Relaxed surfaces of GeSc18Te28 (R3)

Miller indices refer to the conventional cell with roughly a = 10.9 Å, c = 40.6 Å. A slab's termination, or an adsorbate's site, needn't be the most stable one. Unless it was free, the lattice is the bulk crystal's, which may come from another functional.

A (01-12) slab (2 Ge, 36 Sc and 56 Te atoms), relaxed in r2SCAN+rVV10 with the first 48 atoms held:
94
Lattice="10.9137 0 0 0 15.0926 0 0 0 32.0835" pbc="T T F"
Te 9.331 2.337 11.749
Te 3.882 9.811 11.741
Sc 0.727 3.989 12.115
Sc 6.229 11.684 12.081
Te 3.135 5.823 12.383
Te 8.612 13.29 12.367
Ge 0 0.03 12.681
Sc 5.457 7.554 12.67
Te 7.792 9.262 12.938
Te 2.359 1.776 12.971
Sc 4.778 3.356 13.251
Sc 10.17 11.081 13.422
Te 1.566 12.758 13.524
Te 7.017 5.273 13.581
Te 6.303 1.239 14.229
Te 0.79 8.715 14.181
Sc 8.674 2.894 14.497
Sc 3.114 10.548 14.554
Te 0 4.665 14.81
Te 5.457 12.152 14.783
Te 4.697 8.123 15.416
Te 10.137 0.632 15.462
Sc 1.514 2.369 15.64
Sc 7.028 9.99 15.769
Te 3.924 4.163 16.038
Te 9.357 11.599 16.045
Sc 6.326 5.871 16.325
Te 3.086 0.137 16.628
Te 8.559 7.583 16.643
Sc 5.457 1.706 16.918
Sc 0 9.384 16.978
Te 2.314 11.051 17.236
Te 7.804 3.575 17.32
Te 1.564 7.012 17.886
Te 6.981 14.618 17.96
Sc 9.279 1.084 18.197
Sc 3.784 8.883 18.207
Te 0.761 3.006 18.516
Te 6.192 10.477 18.49
Sc 3.05 4.759 18.745
Te 5.457 6.436 19.091
Te 0 14.054 19.124
Sc 2.314 0.592 19.266
Sc 7.873 8.345 19.378
Te 4.642 2.466 19.732
Te 10.157 9.925 19.686
Sc 6.995 4.13 20.114
Te 9.339 5.865 20.329
Te 9.631 8.274 7.412
Te 2.912 11.72 7.868
Te 8.68 4.261 8
Sc 1.071 9.63 8.076
Te 7.505 14.662 8.057
Sc 10.846 5.818 8.584
Sc 5.41 12.998 8.593
Te 2.482 7.417 8.741
Te 1.589 3.592 9.312
Te 7.07 10.89 9.297
Sc 9.088 13.042 9.622
Sc 3.89 5.087 9.783
Te 6.227 6.942 9.921
Te 0.604 14.485 9.908
Sc 8.542 8.601 10.072
Te 5.473 2.893 10.494
Te 10.887 10.438 10.53
Sc 7.802 4.535 10.571
Sc 2.276 12.378 10.72
Te 4.654 13.876 11.097
Te 10.102 6.441 11.285
Sc 1.582 8.122 11.552
Te 3.877 13.433 20.278
Sc 6.16 0.066 20.646
Sc 0.77 7.78 20.63
Te 8.581 1.846 21.026
Te 3.187 9.274 20.995
Sc 0.01 3.55 21.398
Te 2.341 5.323 21.492
Ge 5.354 11.121 21.485
Te 7.816 12.972 21.665
Sc 10.329 14.595 21.765
Te 1.604 1.357 22.148
Sc 4.71 7.06 22.25
Te 7.018 8.762 22.197
Te 6.328 4.733 22.791
Sc 3.041 14.033 22.909
Sc 8.612 6.448 22.969
Te 10.757 8.367 23.327
Te 0.617 12.801 23.441
Te 5.312 0.77 23.453
Sc 1.399 6.221 24.002
Sc 6.574 13.561 24.022
Te 10.228 4.297 24.093
Te 4.528 11.785 24.113
Te 3.784 7.214 24.845

A (11-26) slab (3 Ge, 54 Sc and 84 Te atoms), relaxed in r2SCAN+rVV10 with the first 63 atoms held:
141
Lattice="18.6251 0 0 -6.395 17.7884 0 0 0 29.1973" pbc="T T F"
Te 4.994 11.839 11.72
Sc 11.478 12.833 11.835
Te -0.672 13.66 12
Te 8.717 13.668 12.033
Sc 5.755 14.535 12.148
Sc -3.375 14.687 12.243
Te 12.434 15.458 12.301
Te 3.146 15.481 12.398
Te -2.479 17.313 12.581
Sc 10.415 0.396 12.699
Te 6.909 17.284 12.662
Sc 1.209 0.435 12.789
Te 16.996 1.343 12.907
Te 7.755 1.414 12.929
Sc 14.299 2.203 13.018
Te 2.091 3.127 13.208
Te 11.508 3.169 13.224
Sc 8.641 4.152 13.31
Sc -0.577 4.087 13.422
Te 15.169 4.954 13.497
Te 5.892 4.971 13.558
Te 0.255 6.787 13.785
Te 9.615 6.805 13.826
Sc 6.868 7.637 13.926
Sc -2.418 7.738 14.047
Te 13.359 8.626 14.111
Te 4.138 8.599 14.151
Te -1.534 10.467 14.376
Te 7.824 10.475 14.446
Sc 4.959 11.24 14.49
Sc 14.378 11.295 14.716
Te 2.261 12.281 14.744
Te 11.511 12.283 14.707
Ge -0.536 13.199 14.919
Sc 8.759 13.193 14.904
Te -3.369 14.044 15.026
Te 5.996 14.091 15.071
Sc 3.098 14.988 15.259
Sc 12.558 15.049 15.254
Te 9.665 15.917 15.345
Te 0.407 15.956 15.375
Sc 6.885 16.795 15.582
Te -5.19 17.73 15.61
Te 10.554 0.006 15.697
Sc 7.671 0.921 15.67
Sc 17.211 0.9 15.786
Te 14.247 1.774 15.94
Te 4.994 1.795 15.99
Sc 11.478 2.789 16.105
Te -0.672 3.616 16.269
Te 8.717 3.624 16.303
Sc 5.755 4.492 16.418
Sc 15.25 4.644 16.513
Te 12.434 5.414 16.571
Te 3.146 5.437 16.668
Te 6.909 7.24 16.932
Te -2.479 7.269 16.851
Sc 4.02 8.141 16.969
Sc 13.439 8.179 17.059
Te 10.601 9.088 17.177
Te 1.36 9.158 17.198
Sc 7.904 9.948 17.288
Te 14.321 10.871 17.477
Te 12.124 4.402 7.435
Te 9.438 7.847 8.127
Sc 12.025 6.978 8.192
Te 13.248 9.586 8.342
Te -1.731 11.563 8.506
Te 7.814 11.51 8.604
Te -0.205 16.737 8.712
Sc 10.427 10.447 8.798
Te 11.445 13.16 8.938
Te 9.437 16.861 8.926
Sc -4.375 12.301 9.004
Sc 8.611 14.268 9.218
Sc -1.104 14.256 9.282
Te -3.787 15.045 9.303
Te 5.884 15.007 9.345
Te 4.745 2.708 9.701
Te 10.634 0.885 9.834
Sc 6.919 17.6 9.803
Sc -2.567 17.761 9.835
Te 1.081 0.847 9.855
Te 2.845 6.166 10.025
Sc 11.464 3.57 10.054
Te 14.289 2.671 10.21
Sc 2.074 3.42 10.426
Te -0.739 4.572 10.406
Te 8.723 4.5 10.484
Ge 5.264 5.135 10.664
Sc 15.223 5.302 10.737
Te 12.4 6.354 10.939
Sc 9.406 7.19 10.998
Te -2.551 8.106 10.997
Te 1.169 9.878 11.005
Sc 0.397 7.233 11.07
Te 6.76 8.213 11.149
Sc 13.339 9.026 11.276
Sc -1.312 10.892 11.384
Sc 7.624 10.924 11.371
Te 10.536 10.006 11.592
Te 14.251 11.775 11.763
Te 5.123 10.906 17.472
Sc 2.128 11.988 17.68
Sc 11.683 11.831 17.764
Te 8.769 12.694 17.751
Te -0.541 12.781 17.783
Te 12.512 14.513 18.087
Sc 0.406 15.454 18.136
Te 3.181 14.59 18.163
Sc 9.907 15.566 18.295
Te 6.961 16.299 18.339
Te 17.021 0.487 18.691
Sc 4.975 1.167 18.702
Te 7.811 0.49 18.78
Te 11.453 2.274 19.024
Sc 8.758 3.096 19.016
Te -2.101 16.368 18.984
Ge -0.13 3.363 19.062
Sc 14.262 1.201 19.2
Te 15.132 3.979 19.348
Sc 12.49 4.972 19.311
Sc 3.151 5.01 19.409
Te 6.007 4.063 19.487
Te 2.364 2.347 19.562
Sc 7.061 6.726 19.625
Sc 1.662 8.57 19.804
Te 13.306 7.617 19.937
Sc 10.686 8.575 19.902
Te 4.363 7.705 20.141
Te 9.66 5.736 20.211
Te 0.614 5.958 20.161
Sc 5.019 10.647 20.236
Te 7.825 9.459 20.287
Sc 8.869 12.302 20.542
Te 11.457 11.19 20.644
Te 2.318 11.175 20.658
Sc 7.173 15.643 21.016
Te 9.827 14.873 21.119
Te 6.201 12.933 21.434
Te 13.736 0.44 21.822

A (11-23) slab (3 Ge, 54 Sc and 84 Te atoms), relaxed in r2SCAN+rVV10 with the first 60 atoms held:
141
Lattice="15.0926 0 0 3.9459 18.4866 0 0 0 29.967" pbc="T T F"
Te 16.332 13.021 11.802
Te 11.599 9.474 11.992
Sc 9.384 7.661 12.095
Sc 4.759 4.14 12.243
Te 7.012 5.854 12.172
Te 2.466 2.271 12.377
Sc 15.135 0.456 12.52
Te 16.869 17.099 12.52
Te 12.152 13.514 12.686
Sc 9.99 11.664 12.829
Te 7.583 9.902 12.892
Sc 15.685 4.55 13.046
Te 3.006 6.273 13.102
Te 13.484 2.67 13.269
Ge 11.177 0.836 13.359
Te 12.758 17.543 13.379
Sc 5.871 12.027 13.647
Te 8.123 13.893 13.6
Sc 10.548 15.695 13.571
Te 3.575 10.257 13.842
Sc 16.176 8.543 13.934
Te 14.054 6.665 13.995
Te 9.344 3.02 14.151
Te 8.715 17.926 14.321
Sc 7.135 1.15 14.361
Te 4.163 14.287 14.51
Sc 16.798 12.522 14.576
Te 9.925 7.073 14.845
Te 14.618 10.688 14.791
Te 5.316 3.481 15.037
Sc 7.738 5.263 15.005
Te 4.665 18.333 15.245
Sc 17.461 16.607 15.277
Te 15.23 14.756 15.421
Sc 8.345 9.239 15.632
Te 10.477 11.14 15.627
Te 5.865 7.499 15.794
Sc 3.608 5.673 15.885
Sc 14.041 1.976 16.008
Te 1.327 3.868 15.967
Te 11.778 0.231 16.183
Te 11.051 15.157 16.318
Te 6.436 11.512 16.501
Sc 8.883 13.404 16.495
Sc 14.503 6.005 16.715
Te 1.877 7.862 16.709
Sc 4.13 9.675 16.692
Te 12.386 4.199 16.872
Te 7.653 0.652 17.062
Te 7.012 15.519 17.242
Sc 9.384 17.326 17.165
Sc 4.759 13.804 17.313
Te 17.559 11.936 17.447
Te 12.923 8.277 17.59
Sc 15.135 10.12 17.591
Te 8.206 4.691 17.756
Sc 6.044 2.842 17.899
Te 3.637 1.08 17.962
Sc 15.685 14.214 18.116
Te 18.098 15.938 18.173
Te 11.539 4.045 6.981
Te 1.875 7.404 7.389
Te 7.607 0.444 7.69
Sc 3.906 9.087 7.776
Sc 9.686 2.376 8.019
Te 12.611 7.924 7.996
Te 2.672 11.54 8.006
Te 6.835 15.092 7.958
Sc 4.509 13.657 8.429
Ge 14.594 9.636 8.476
Te 12.951 11.851 8.482
Te 3.588 0.634 8.739
Te 7.932 4.434 8.691
Sc 10.524 6.057 8.666
Sc 5.951 2.384 8.832
Te 17.939 15.71 8.995
Sc 5.272 17.308 9.109
Te 8.721 8.233 9.233
Sc 11.017 9.909 9.309
Te 4.117 4.562 9.424
Te 13.709 15.829 9.464
Te 14.71 0.998 9.639
Sc 1.812 2.788 9.706
Te 9.284 12.296 9.926
Sc 11.752 13.948 10
Sc 2.317 6.847 10.125
Te 15.216 5.008 10.291
Te 4.688 8.623 10.306
Sc 12.34 17.956 10.415
Te 10.505 1.454 10.542
Sc 7.681 14.435 10.675
Te 9.849 16.305 10.671
Sc 2.864 10.822 10.931
Te 5.27 12.696 10.933
Te 15.729 9.045 11.078
Te 11.103 5.459 11.337
Sc 8.888 3.761 11.417
Te 6.462 1.804 11.525
Sc 8.129 18.45 11.59
Sc 3.332 14.869 11.727
Te 5.869 16.648 11.787
Te 13.457 12.358 18.296
Te 8.733 8.788 18.532
Te 4.17 5.071 18.63
Sc 6.646 6.869 18.624
Sc 1.908 3.201 18.729
Ge 11.24 10.468 18.774
Te 14.694 1.421 18.853
Te 14.016 16.344 19.08
Sc 16.074 18.314 19.081
Te 9.23 12.678 19.339
Te 15.459 5.489 19.437
Te 4.68 9.045 19.355
Sc 12.976 3.68 19.847
Sc 7.031 10.779 19.781
Sc 7.63 14.969 19.911
Te 10.799 2.016 20.021
Te 9.837 16.733 19.987
Te 5.332 13.183 20.125
Sc 13.636 7.98 20.302
Te 15.894 9.601 20.388
Sc 4.236 0.435 20.587
Te 6.39 2.248 20.788
Sc 3.613 15.334 20.803
Te 16.61 13.408 20.949
Sc 14.064 11.795 21.004
Sc 4.733 4.481 21.341
Te 6.974 6.176 21.423
Te 11.882 9.938 21.37
Sc 0.238 0.71 21.486
Te 6.024 16.947 21.476
Te 2.458 2.617 21.566
Sc 14.85 15.472 21.579
Te 17.018 17.412 21.861
Te 12.811 5.887 21.975
Sc 5.102 8.145 21.954
Sc 15.529 4.865 22.161
Te 6.812 10.21 22.478
Te 12.929 13.844 22.537
Te 2.973 6.322 22.736
Te 13.942 2.635 22.826
